Relaxed point defects in C3ON2F3 (P21/c)

Each is one defect in a periodic cell, named by the atoms that it adds and removes. Nearby atoms may have rearranged, and its site needn't be the most stable one. Unless it was free, the lattice is the bulk crystal's, which may come from another functional.

One interstitial O atom (C36F36N24O13, charge -1, atomic moments summing to 0.8 μB), loosely relaxed in r2SCAN+rVV10:
109
Lattice="-1.9047 4.5815 8.4581 10.7264 4.5815 0.0726 1.9047 9.1631 -8.4581" pbc="T T T"
F 8.59 12.067 -8.251
C 2.333 9.288 -7.795
C 8.588 11.408 -7.073
C 9.982 11.477 -6.437
C 3.738 9.251 -6.294
F 7.622 11.932 -6.311
O 10.488 12.836 -6.342
O 2.96 10.321 -6.057
F 5.962 9.766 -5.786
C 4.895 9.051 -5.356
F 5.262 7.774 -5.27
N 11.36 12.829 -5.29
N 10.152 10.896 -5.168
F 5.033 12.378 -5.191
C 11.106 11.642 -4.66
F 8.299 13.244 -4.3
F 8.083 8.604 -4.142
F 4.574 9.506 -4.125
C 1.198 6.698 -3.589
C 1.369 11.292 -3.646
N 2.478 11.986 -3.229
N 2.251 7.458 -3.136
F 7.593 10.473 -3.116
C 7.917 13.744 -3.115
N 0.982 5.591 -2.92
C 7.819 9.162 -2.946
N 1.056 10.247 -2.915
F 6.791 13.092 -2.734
F 6.688 8.603 -2.467
C 2.671 6.739 -2.153
O 9.738 7.867 -2.215
C 2.812 11.309 -2.179
O 9.722 12.461 -2.054
C 8.992 13.582 -2.087
C 8.959 8.934 -1.995
O 1.98 5.608 -1.943
O 2.029 10.254 -1.923
F 4.965 6.394 -1.816
F 5.098 10.965 -1.78
C 3.867 6.968 -1.275
C 3.988 11.549 -1.275
N 10.692 7.875 -1.199
F 4.238 12.869 -1.166
N 10.73 17.093 -1.202
F 4.153 3.649 -1.087
F 4.121 8.276 -1.116
N 9.245 14.419 -1.15
N 9.269 9.622 -0.947
N 10.576 12.602 -0.937
N 9.265 5.041 -0.844
C 10.369 8.935 -0.496
C 10.236 13.773 -0.44
F 3.679 6.413 -0.061
F 3.768 11.049 -0.056
F 3.701 1.801 -0.011
F 7.095 7.387 0.088
F 7.13 11.985 0.073
C 0.423 4.759 0.579
C 0.112 9.796 0.699
N 1.53 4.08 1.025
F 6.651 10.085 1.042
O 8.849 15.409 1.015
F 6.602 5.527 1.118
N 1.316 9.321 1.082
N 1.522 13.165 1.105
F 6.36 14.702 1.139
N 0.07 5.795 1.304
C 6.841 6.834 1.293
C 6.869 11.392 1.256
N 0.108 1.176 1.382
N 10.196 15.327 1.418
F 5.726 7.403 1.785
F 5.735 11.93 1.75
O 8.813 8.089 1.957
O 8.792 12.663 2
C 1.823 4.76 2.085
C 7.996 7.062 2.23
F 4.115 9.551 2.185
C 8.007 11.602 2.214
O 1.015 5.8 2.322
C 1.734 9.666 2.312
F 3.088 7.636 2.355
F 4.111 5.02 2.551
C 3.026 8.938 2.73
C 2.957 4.53 3.043
N 9.762 8.105 2.978
N 9.73 12.666 3.025
O 1.299 10.479 3.131
N 8.28 6.422 3.314
N 8.304 10.914 3.268
C 9.401 7.094 3.734
C 9.394 11.612 3.732
F 3.191 8.968 4.07
F 2.713 5.141 4.217
F 6.097 8.651 4.42
C -0.551 6.644 4.816
F 5.694 5.877 5.188
N 0.545 7.344 5.255
N -0.872 5.597 5.542
F 5.653 10.523 5.455
C 5.883 9.21 5.625
O 7.869 7.959 6.245
F 4.782 8.656 6.165
C 0.865 6.671 6.309
C 7.06 8.983 6.531
O 0.087 5.608 6.556
F 3.145 6.347 6.732
C 2.029 6.916 7.229
C 8.472 8.931 8.028

One interstitial N atom (C36F36N25O12, charge +1), loosely relaxed in r2SCAN+rVV10:
109
Lattice="-1.9047 4.5815 8.4581 10.7264 4.5815 0.0726 1.9047 9.1631 -8.4581" pbc="T T T"
F 8.91 12.026 -8.271
C 2.281 9.471 -7.817
N 3.327 8.712 -7.344
C 8.571 11.522 -7.065
F 7.425 12.093 -6.674
C 3.671 9.392 -6.297
O 10.332 12.953 -6.187
O 2.937 10.494 -6.091
C 9.681 11.788 -6.081
F 5.932 9.742 -5.833
C 4.822 9.146 -5.355
N 11.392 12.889 -5.281
F 5.07 7.834 -5.231
N 10.166 10.978 -5.194
F 5.04 12.374 -5.249
C 11.233 11.707 -4.723
F 8.056 8.658 -4.174
F 8.095 13.186 -4.216
F 4.557 9.663 -4.142
C 1.377 6.663 -3.736
C 1.289 11.33 -3.599
N 2.432 7.394 -3.248
N 1.133 5.537 -3.103
F 7.569 10.517 -3.123
N 2.404 11.997 -3.15
F 7.642 14.991 -3.071
C 7.798 9.199 -2.97
C 7.824 13.668 -2.991
N 0.938 10.284 -2.884
F 6.676 8.636 -2.486
F 6.692 13.105 -2.543
C 2.809 6.648 -2.259
O 9.726 7.901 -2.261
O 9.771 12.304 -2.322
O 2.099 5.521 -2.103
C 2.708 11.309 -2.101
C 8.972 13.357 -2.056
C 8.952 8.969 -2.033
O 1.895 10.265 -1.866
F 5.062 6.336 -1.684
F 4.966 10.922 -1.599
C 3.915 6.898 -1.267
N 10.691 7.904 -1.256
N 10.732 12.272 -1.335
F 4.166 3.613 -1.084
F 4.114 8.217 -1.107
C 3.848 11.516 -1.142
N 10.629 17.154 -1.117
N 9.285 9.666 -0.995
F 4.099 12.821 -0.972
N 9.307 14.001 -0.992
N 9.269 5.213 -0.944
C 10.381 8.967 -0.55
C 10.407 13.303 -0.582
F 3.589 6.365 -0.071
F 3.613 1.773 -0.045
F 7.094 12.022 0.035
F 7.146 7.482 0.071
F 3.544 10.969 0.058
C 0.441 4.788 0.524
C 0.477 9.141 0.483
N 9.824 15.771 0.858
N 1.497 4.065 1.02
N 1.518 8.709 1.03
N -0.171 10.364 1.009
F 6.652 5.601 1.066
F 6.611 10.147 1.055
N 0.154 5.885 1.19
C 6.832 11.457 1.233
N 0.089 1.376 1.347
C 6.858 6.915 1.256
F 6.476 14.782 1.258
F 5.709 7.45 1.712
F 5.71 12.017 1.722
O 8.785 12.733 1.923
O 8.779 8.202 2.016
C 1.823 4.774 2.05
O 1.089 5.882 2.226
C 7.97 7.157 2.242
C 1.89 9.439 2.204
C 7.984 11.684 2.173
F 4.201 9.552 2.382
F 4.074 5.085 2.607
O 1.291 10.415 2.594
F 3.276 7.647 2.945
N 9.755 12.726 2.929
C 2.927 4.524 3.042
N 9.711 8.203 3.049
C 3.136 8.974 2.962
N 8.306 11.009 3.224
N 8.249 6.488 3.312
C 9.422 11.682 3.656
C 9.351 7.165 3.77
F 2.618 5.07 4.234
F 3.048 9.396 4.226
F 6.136 8.688 4.366
C -0.529 6.687 4.737
N 0.59 7.348 5.179
F 5.571 10.526 5.406
N -0.888 5.655 5.467
C 5.862 9.231 5.568
F 4.789 8.598 6.081
C 0.878 6.67 6.243
O 7.762 7.951 6.339
O 0.059 5.637 6.485
C 7.021 9.055 6.509
F 3.135 6.295 6.759
C 2.01 6.886 7.212
C 8.434 9.098 8.002

One interstitial N atom (C36F36N25O12, charge -1), loosely relaxed in r2SCAN+rVV10:
109
Lattice="-1.9047 4.5815 8.4581 10.7264 4.5815 0.0726 1.9047 9.1631 -8.4581" pbc="T T T"
C 2.286 9.4 -7.919
N 3.346 8.785 -7.316
C 8.743 11.395 -7.228
F 7.597 11.902 -6.731
O 10.624 12.727 -6.486
C 9.883 11.631 -6.28
C 3.7 9.418 -6.213
F 6.043 9.621 -5.886
O 3.176 10.447 -5.706
C 4.943 8.901 -5.511
N 11.575 12.746 -5.47
F 5.229 12.34 -5.284
N 10.22 10.935 -5.244
C 11.289 11.666 -4.781
F 4.842 9.034 -4.165
F 8.059 13.182 -4.161
F 7.906 8.549 -4.02
C 1.361 6.702 -3.709
C 1.311 11.247 -3.621
N 2.446 7.405 -3.248
N 2.374 11.994 -3.179
F 7.56 10.493 -3.09
N 1.052 5.633 -3.012
N 1.083 10.14 -2.956
C 7.802 13.751 -2.967
C 7.766 9.186 -2.845
F 6.674 13.196 -2.479
O 9.839 8.023 -2.329
C 2.771 6.71 -2.209
F 6.682 8.697 -2.216
C 2.775 11.274 -2.187
O 9.735 12.469 -2.242
O 2.006 5.63 -1.996
C 8.983 8.991 -1.987
O 2.08 10.147 -1.982
C 8.954 13.537 -2.027
F 5.07 10.986 -1.792
F 5.046 6.372 -1.731
N 10.834 8.034 -1.355
C 3.912 6.929 -1.256
C 3.941 11.523 -1.277
N 10.689 12.484 -1.226
N 10.665 16.947 -1.182
F 4.169 3.649 -1.086
F 4.136 8.236 -1.062
F 4.147 12.838 -1.106
N 9.265 14.232 -0.985
N 9.282 9.621 -0.898
C 10.442 8.984 -0.539
C 10.366 13.55 -0.53
F 3.694 1.779 -0.057
F 3.639 6.356 -0.065
F 3.734 10.963 -0.07
F 7.19 11.994 0.018
F 7.073 16.569 0.043
F 6.944 7.356 0.281
C 0.426 9.37 0.543
C 0.467 4.735 0.58
N -0.17 1.37 0.97
N 1.582 4.051 1.002
N 1.531 8.689 0.991
F 6.658 14.661 1.025
N 9.843 6.852 1.058
F 6.627 10.161 1.064
C 6.886 11.468 1.223
F 6.471 5.499 1.323
N 0.076 10.407 1.269
N 0.071 5.716 1.359
C 6.631 6.823 1.479
F 5.765 12.063 1.666
F 5.451 7.355 1.858
O 8.875 12.679 1.906
C 1.832 4.663 2.111
C 1.822 9.367 2.053
C 8.022 11.684 2.187
O 1.019 10.409 2.289
O 0.997 5.674 2.401
O 8.248 8.33 2.449
C 7.714 7.107 2.476
F 4.115 9.602 2.506
F 4.069 5.143 2.6
F 3.328 12.184 2.702
N 9.812 12.675 2.937
C 2.958 9.131 3.007
C 2.99 4.459 3.051
F 3.11 7.813 3.236
N 8.272 11.05 3.283
N 8.217 6.314 3.365
N 9.305 8.302 3.357
C 9.412 11.687 3.703
C 9.229 7.092 3.868
F 2.731 9.748 4.181
F 2.681 4.953 4.268
F 6.107 8.625 4.307
C -0.534 6.709 4.784
N 0.589 7.377 5.206
F 5.669 5.898 5.303
F 5.686 10.473 5.389
N -0.889 5.679 5.517
C 5.89 9.152 5.53
F 4.749 8.603 6.005
O 7.77 7.778 6.247
C 0.884 6.698 6.266
C 7.048 8.881 6.444
O 0.071 5.667 6.521
F 3.166 6.356 6.714
C 2.036 6.913 7.206
N 7.394 9.605 7.446
C 8.482 8.897 7.942

One interstitial N atom (C36F36N25O12, charge -3), loosely relaxed in r2SCAN+rVV10:
109
Lattice="-1.9047 4.5815 8.4581 10.7264 4.5815 0.0726 1.9047 9.1631 -8.4581" pbc="T T T"
C 2.317 9.304 -7.839
C 8.687 11.26 -7.194
F 7.542 11.673 -6.633
O 10.583 12.618 -6.5
C 3.725 9.296 -6.338
C 9.83 11.537 -6.264
O 2.918 10.33 -6.083
F 6.023 9.567 -5.937
N 11.523 12.657 -5.463
C 4.882 9.077 -5.412
F 5.077 7.761 -5.187
N 10.139 10.879 -5.196
F 5.059 12.362 -4.819
C 11.213 11.598 -4.741
F 4.672 9.683 -4.231
F 7.975 13.24 -4.067
F 8.168 8.774 -4.049
C 1.287 6.645 -3.678
C 1.298 11.186 -3.664
N 2.383 7.374 -3.303
N 2.391 11.863 -3.201
N 0.967 10.117 -2.97
F 7.66 10.596 -2.953
N 1.013 5.608 -2.912
C 7.769 13.834 -2.876
C 7.904 9.277 -2.821
F 6.744 8.7 -2.412
F 6.614 13.351 -2.363
C 2.751 6.743 -2.235
C 2.711 11.162 -2.17
O 9.736 12.544 -2.206
O 9.688 7.862 -2.073
O 1.926 10.095 -1.951
C 8.924 13.588 -1.957
O 2.003 5.677 -1.925
C 9.017 8.997 -1.868
F 5.032 10.99 -1.851
F 5.011 6.365 -1.669
F 4.264 8.404 -1.669
C 3.926 7.122 -1.384
C 3.882 11.395 -1.263
N 10.721 12.575 -1.207
N 10.701 17.015 -1.181
N 10.661 7.812 -1.036
F 4.016 12.692 -0.966
N 9.311 5.051 -0.939
N 9.246 14.28 -0.911
N 9.386 9.686 -0.843
C 10.374 13.628 -0.49
C 10.446 8.931 -0.356
F 4.065 15.157 -0.292
F 3.882 4.427 -0.193
F 3.663 7.045 -0.081
F 3.746 10.705 -0.111
F 7.108 11.87 -0.063
F 7.041 7.383 0.074
F 6.954 16.485 0.097
C 0.607 4.768 0.625
C 0.424 9.476 0.575
N 1.613 8.905 0.935
N 1.604 3.953 0.984
F 6.687 5.434 0.998
F 6.592 10.031 0.996
F 6.675 14.52 1.011
N 0.418 6.031 1.061
N 1.524 13.204 1.06
N 3.889 4.572 1.247
C 6.836 6.741 1.245
C 6.871 11.338 1.152
N 0.055 1.171 1.359
N -0.018 10.405 1.397
F 5.752 11.934 1.64
C 2.661 4.444 1.664
F 5.687 7.215 1.775
O 1.344 6.392 1.893
O 8.782 12.634 1.889
O 8.749 8.058 1.967
C 1.85 9.486 2.059
C 8.022 11.55 2.079
C 7.976 6.986 2.183
O 0.94 10.414 2.414
F 4.12 9.879 2.546
N 9.723 12.622 2.934
N 9.686 8.073 3
C 2.998 9.249 2.998
F 3.293 7.96 3.124
N 8.33 10.842 3.112
C 2.711 4.434 3.184
N 8.276 6.308 3.242
C 9.413 11.538 3.609
F 3.587 5.334 3.701
C 9.355 7.015 3.711
F 1.533 4.638 3.766
F 2.716 9.76 4.215
F 6.287 8.655 4.274
C -0.567 6.544 4.707
N 0.565 7.143 5.083
F 5.923 10.601 5.203
F 5.695 5.992 5.387
C 6.046 9.283 5.444
N -1.048 5.561 5.451
F 4.86 8.845 5.908
C 0.873 6.456 6.213
O 7.881 7.902 6.217
C 7.134 8.993 6.432
O -0.101 5.503 6.524
F 3.045 7.297 6.591
C 2.015 6.508 6.926
C 8.474 8.913 7.992

One interstitial N atom (C36F36N25O12, charge -2, atomic moments summing to 0.7 μB), loosely relaxed in r2SCAN+rVV10:
109
Lattice="-1.9047 4.5815 8.4581 10.7264 4.5815 0.0726 1.9047 9.1631 -8.4581" pbc="T T T"
C 2.317 9.341 -7.851
C 8.7 11.254 -7.184
F 7.56 11.68 -6.623
O 10.608 12.605 -6.503
C 3.72 9.319 -6.343
C 9.848 11.53 -6.256
O 2.922 10.365 -6.092
F 6.004 9.61 -5.894
N 11.553 12.647 -5.476
C 4.866 9.082 -5.404
F 5.073 7.763 -5.224
N 10.16 10.877 -5.186
F 4.997 12.357 -4.769
C 11.241 11.597 -4.744
F 4.627 9.644 -4.207
F 7.895 13.266 -4.065
F 8.192 8.768 -4.046
C 1.321 6.652 -3.677
C 1.286 11.172 -3.633
N 2.41 7.393 -3.301
N 2.377 11.854 -3.17
N 1.066 5.605 -2.922
N 0.969 10.101 -2.941
F 7.682 10.571 -2.922
C 7.713 13.875 -2.881
C 7.931 9.252 -2.813
F 6.788 8.663 -2.391
F 6.57 13.412 -2.335
C 2.796 6.751 -2.248
O 9.663 12.558 -2.22
O 9.79 7.885 -2.128
C 2.707 11.148 -2.147
C 8.879 13.616 -1.968
O 2.064 5.672 -1.945
C 9.062 8.973 -1.871
O 1.93 10.077 -1.929
F 5.024 10.96 -1.807
F 5.044 6.359 -1.678
F 4.307 8.404 -1.64
C 3.968 7.12 -1.386
C 3.877 11.39 -1.238
N 10.647 12.564 -1.231
N 10.682 17.049 -1.183
N 10.76 7.831 -1.109
N 9.319 5.106 -0.963
F 4.017 12.694 -0.977
N 9.219 14.3 -0.926
N 9.405 9.63 -0.814
C 10.334 13.617 -0.51
C 10.495 8.894 -0.371
F 4.097 15.197 -0.348
F 4.036 4.425 -0.074
F 3.691 7.014 -0.086
F 3.721 10.73 -0.073
F 7.099 11.86 -0.074
F 7.03 7.363 0.106
F 6.968 16.471 0.102
C 0.661 4.73 0.625
C 0.405 9.445 0.553
N 1.686 3.959 0.936
N 1.581 8.845 0.912
F 6.685 5.405 1.011
F 6.578 10.026 0.995
F 6.677 14.515 1.032
N 0.396 5.977 1.122
C 6.852 11.333 1.143
N 1.515 13.231 1.053
N 0.066 1.21 1.345
C 6.82 6.711 1.27
N 3.946 4.573 1.356
N -0.012 10.394 1.362
F 5.734 11.932 1.624
C 2.704 4.433 1.699
F 5.671 7.173 1.803
O 1.309 6.373 1.931
O 8.755 12.64 1.875
O 8.717 8.037 2.009
C 1.838 9.437 2.028
C 8.002 11.553 2.072
C 7.955 6.957 2.217
O 0.953 10.392 2.364
F 4.102 9.843 2.52
N 9.703 12.633 2.91
N 9.649 8.059 3.04
C 2.989 9.207 2.971
F 3.285 7.918 3.096
N 8.322 10.847 3.103
C 2.641 4.412 3.218
N 8.265 6.273 3.27
C 9.405 11.547 3.587
F 1.41 4.57 3.698
C 9.335 6.993 3.742
F 3.438 5.34 3.797
F 2.697 9.718 4.185
F 6.297 8.688 4.256
C -0.557 6.555 4.674
N 0.58 7.163 5.034
F 5.936 10.64 5.177
N -1.015 5.57 5.43
F 5.663 6.033 5.375
C 6.049 9.324 5.42
F 4.861 8.891 5.881
C 0.894 6.488 6.162
O 7.863 7.931 6.22
C 7.129 9.033 6.419
O -0.049 5.515 6.474
F 3.037 7.384 6.567
C 2.001 6.63 6.925
C 8.472 8.958 7.976

One interstitial F atom (C36F37N24O12, charge +1), loosely relaxed in r2SCAN+rVV10:
109
Lattice="-1.9047 4.5815 8.4581 10.7264 4.5815 0.0726 1.9047 9.1631 -8.4581" pbc="T T T"
F 8.587 11.913 -8.278
C 2.245 9.425 -7.603
N 3.567 8.941 -7.411
C 8.537 11.265 -7.105
O 10.518 12.621 -6.77
F 7.474 11.683 -6.41
C 9.789 11.583 -6.308
C 3.752 8.957 -6.159
F 6.055 9.229 -6.2
N 1.554 9.288 -6.192
N 11.558 12.683 -5.89
C 5.058 8.847 -5.404
O 2.669 9.202 -5.342
F 4.967 12.332 -5.313
N 10.246 11.051 -5.227
F 5.27 7.587 -4.988
C 11.377 11.753 -4.933
F 5.005 9.656 -4.332
F 7.998 8.79 -4.154
F 8.078 13.382 -4.132
C 1.451 6.832 -3.843
C 1.312 11.373 -3.695
N 2.545 7.475 -3.34
N 1.053 5.774 -3.153
N 2.402 12.073 -3.242
F 7.505 10.642 -3.101
N 1.011 10.293 -3.008
C 7.77 9.336 -2.939
C 7.809 13.89 -2.91
F 6.686 8.739 -2.409
F 6.693 13.302 -2.447
C 2.795 6.765 -2.289
O 9.731 8.073 -2.285
O 9.767 12.598 -2.281
C 2.741 11.366 -2.213
O 1.959 5.728 -2.12
C 8.952 9.134 -2.039
O 1.977 10.283 -2.004
C 8.967 13.632 -1.983
F 5.046 6.42 -1.777
F 4.98 10.94 -1.686
C 3.911 6.955 -1.293
N 10.711 8.081 -1.295
C 3.88 11.586 -1.253
N 10.742 12.564 -1.287
F 4.121 3.72 -1.147
F 4.114 8.262 -1.068
F 4.165 12.887 -1.136
N 9.29 9.826 -1.001
N 10.716 17.11 -1.011
N 9.292 14.27 -0.905
N 9.228 5.054 -0.726
C 10.398 9.134 -0.574
C 10.41 13.572 -0.514
F 3.712 1.864 -0.067
F 3.612 6.349 -0.132
F 7.058 7.306 0.011
F 3.558 11.095 -0.035
F 7.102 11.948 0.007
C 0.451 4.92 0.516
C 0.483 9.354 0.566
F 0.393 1.632 0.778
N 1.542 4.204 0.944
F 6.744 10.002 0.94
N 1.549 8.616 1.017
F 6.59 5.489 1.138
F 6.541 14.533 1.136
C 6.799 6.818 1.235
C 6.878 11.317 1.174
N 0.109 5.932 1.281
N 0.214 10.428 1.273
F 5.67 7.386 1.693
F 5.712 11.77 1.68
O 8.778 8.104 1.866
C 1.831 4.826 2.039
O 8.722 12.699 1.957
C 1.902 9.286 2.062
C 7.989 11.592 2.149
C 7.945 7.097 2.17
O 1.041 5.874 2.314
O 1.173 10.393 2.29
F 4.118 4.973 2.519
F 4.16 9.604 2.574
N 9.732 8.146 2.883
C 2.946 4.504 2.994
C 3.035 9.009 3.017
N 9.644 12.733 3.005
F 3.26 7.695 3.122
N 8.302 10.912 3.203
N 8.239 6.475 3.266
C 9.36 7.164 3.669
C 9.347 11.653 3.696
F 2.725 5.056 4.198
F 2.747 9.505 4.236
F 6.24 8.68 4.464
C -0.614 6.699 4.794
N 0.5 7.386 5.205
F 5.674 6.043 5.431
F 5.785 10.567 5.469
N -0.958 5.686 5.559
C 5.959 9.249 5.648
F 4.806 8.73 6.108
C 0.808 6.738 6.281
O 7.898 7.967 6.397
O 0.006 5.704 6.567
F 3.093 6.427 6.628
C 7.068 8.993 6.637
C 1.992 6.984 7.173
C 8.415 8.949 8.189

One interstitial F atom (C36F37N24O12, charge -1), loosely relaxed in r2SCAN+rVV10:
109
Lattice="-1.9047 4.5815 8.4581 10.7264 4.5815 0.0726 1.9047 9.1631 -8.4581" pbc="T T T"
C 2.35 9.428 -7.863
C 8.715 11.352 -7.145
F 4.993 10.574 -7.034
F 7.57 11.876 -6.671
C 3.951 9.668 -6.532
O 10.614 12.705 -6.424
C 9.85 11.628 -6.198
O 2.901 10.498 -6.102
F 5.975 8.868 -5.52
N 11.551 12.739 -5.393
C 4.648 9.019 -5.323
N 10.16 10.961 -5.135
F 5.043 12.425 -5.053
F 4.164 7.79 -5.05
C 11.232 11.688 -4.675
F 8.204 8.731 -4.178
F 4.502 9.768 -4.199
F 7.981 13.201 -4.125
C 1.274 6.719 -3.583
C 1.316 11.239 -3.631
N 2.42 11.921 -3.184
N 2.297 7.466 -3.053
F 7.555 10.494 -3.054
C 7.847 9.186 -2.964
C 7.747 13.828 -2.957
N 1.016 5.597 -2.949
N 0.963 10.206 -2.902
F 6.729 8.539 -2.573
F 6.584 13.359 -2.456
O 9.793 7.93 -2.255
O 9.62 12.485 -2.193
C 2.647 6.734 -2.051
C 2.716 11.247 -2.124
C 8.968 8.951 -1.991
C 8.869 13.576 -1.992
O 1.947 5.598 -1.911
O 1.911 10.204 -1.881
F 4.968 10.794 -1.651
F 4.916 6.436 -1.584
N 10.743 7.921 -1.238
C 3.873 11.446 -1.188
N 10.563 12.476 -1.167
N 10.671 17.123 -1.191
C 3.775 6.962 -1.089
F 4.187 12.738 -1.075
N 9.309 5.173 -0.952
N 9.191 14.272 -0.954
F 4.09 3.642 -0.945
F 3.983 8.269 -0.872
N 9.253 9.602 -0.913
C 10.373 8.93 -0.485
C 10.264 13.556 -0.483
F 3.588 10.947 0.03
F 7.119 11.826 0.018
F 3.523 6.359 0.09
F 7.076 7.343 0.086
F 7.054 16.486 0.106
C 0.414 4.74 0.602
C 0.315 9.372 0.595
N 1.591 13.403 0.939
N 1.52 4.065 1.047
N 1.433 8.702 1.025
F 6.61 5.466 1.105
F 6.603 9.986 1.088
C 6.833 11.302 1.228
F 6.635 14.611 1.153
N 0.003 1.268 1.329
N 0.064 5.782 1.323
C 6.831 6.778 1.283
N -0.047 10.393 1.336
F 5.706 11.881 1.674
F 5.694 7.327 1.772
O 8.741 8.087 2.004
O 8.697 12.652 1.967
C 1.813 4.732 2.112
C 1.722 9.371 2.094
C 7.97 7.017 2.231
C 7.96 11.556 2.187
O 1.007 5.784 2.345
O 0.897 10.392 2.352
F 4.1 5.005 2.519
F 3.971 9.834 2.582
N 9.686 8.099 3.028
C 2.884 9.168 3.025
N 9.642 12.691 2.987
C 2.955 4.537 3.069
F 3.203 7.866 3.106
N 8.297 10.884 3.238
N 8.273 6.345 3.291
C 9.366 7.045 3.74
C 9.36 11.623 3.697
F 2.722 5.247 4.196
F 2.596 9.627 4.257
F 6.039 8.64 4.391
C -0.534 6.685 4.752
N 0.578 7.409 5.089
F 5.983 10.696 5.123
F 5.697 5.978 5.268
N -0.772 5.639 5.508
C 5.97 9.403 5.501
F 3.288 7.145 5.972
C 1.007 6.746 6.113
F 4.784 9.179 6.099
O 7.82 7.997 6.224
O 0.269 5.678 6.435
C 7.086 9.091 6.448
C 2.278 7.044 6.861
F 2.589 6.088 7.733
C 8.477 9.026 7.981

C in place of one O atom (C37F36N24O11, charge +2), loosely relaxed in r2SCAN+rVV10:
108
Lattice="-1.9047 4.5815 8.4581 10.7264 4.5815 0.0726 1.9047 9.1631 -8.4581" pbc="T T T"
C 2.123 9.531 -7.738
C 8.794 11.362 -7.465
N 3.291 8.987 -7.223
F 7.689 12.074 -7.168
O 10.612 12.765 -6.727
C 3.88 9.971 -6.638
C 9.89 11.667 -6.477
F 5.557 8.457 -6.04
F 6.057 10.569 -5.883
C 5.079 9.662 -5.755
N 11.576 12.833 -5.728
N 10.254 11.027 -5.415
C 11.323 11.764 -4.98
F 4.635 9.656 -4.476
F 4.871 12.163 -4.262
F 8.161 13.134 -4.059
F 8.236 8.851 -4.009
C 1.351 6.799 -3.875
C 1.189 11.184 -3.684
N 2.423 7.481 -3.363
N 2.286 11.902 -3.266
N 1.009 5.712 -3.204
F 7.735 15.047 -3.081
N 0.914 10.118 -2.968
C 7.897 13.727 -2.879
C 7.913 9.239 -2.762
F 7.65 10.552 -2.769
F 6.802 8.582 -2.388
F 6.728 13.236 -2.417
C 2.712 6.758 -2.328
O 1.926 5.679 -2.167
O 9.876 7.923 -2.175
C 2.656 11.215 -2.228
O 9.753 12.369 -2.096
O 1.899 10.14 -1.985
C 9.012 13.469 -1.907
F 4.975 6.46 -1.775
C 9.049 8.92 -1.811
F 4.914 10.854 -1.671
F 4.24 3.752 -1.425
C 3.812 6.953 -1.314
C 3.794 11.477 -1.268
N 10.79 7.774 -1.152
F 4.043 12.796 -1.196
N 10.719 12.375 -1.091
F 3.983 8.253 -1.037
N 10.623 17.087 -0.988
N 9.165 5.107 -0.873
N 9.365 14.187 -0.893
N 9.321 9.432 -0.65
C 10.439 13.472 -0.422
C 10.403 8.678 -0.283
F 3.506 6.299 -0.172
F 7.288 16.309 -0.244
F 7.218 11.743 -0.081
F 3.316 2.39 0.015
F 3.469 11.028 -0.041
F 6.837 7.397 0.131
C 0.512 9.333 0.627
C 0.429 4.368 0.868
F 6.587 14.644 0.998
N -0.023 1.685 1.063
F 6.453 5.461 1.071
F 6.51 10.039 1.096
C 6.848 11.334 1.149
N 1.549 8.613 1.162
N 0.253 10.478 1.223
N 0.513 5.589 1.29
C 6.602 6.777 1.298
F 5.762 12.04 1.512
C 1.084 2.067 1.613
N 1.212 3.49 1.691
F 5.454 7.249 1.816
O 8.776 12.614 1.889
O 8.456 8.142 2.092
C 1.9 9.382 2.14
C 7.971 11.564 2.126
O 1.192 10.517 2.25
C 7.744 7.016 2.253
O 1.361 5.522 2.41
C 1.758 4.305 2.606
F 4.142 9.747 2.736
F 4.015 4.432 2.922
N 9.714 12.625 2.916
N 9.421 8.135 3.093
C 2.997 9.167 3.145
N 8.128 6.277 3.244
N 8.265 10.892 3.191
F 3.223 7.856 3.329
C 2.898 4.189 3.624
C 9.363 11.583 3.641
C 9.179 7.01 3.732
F 6.377 8.61 4.33
F 2.654 9.719 4.326
F 2.724 5.137 4.54
C -0.589 6.633 4.736
N 0.494 7.37 5.155
F 5.745 10.471 5.298
N -0.883 5.595 5.493
C 5.965 9.166 5.48
F 4.82 8.577 5.857
C 0.834 6.731 6.222
O 7.863 7.887 6.434
O 0.085 5.652 6.502
C 7.019 8.973 6.549
F 2.965 6.248 7.115
C 1.921 7.08 7.198
C 8.321 9.02 8.15
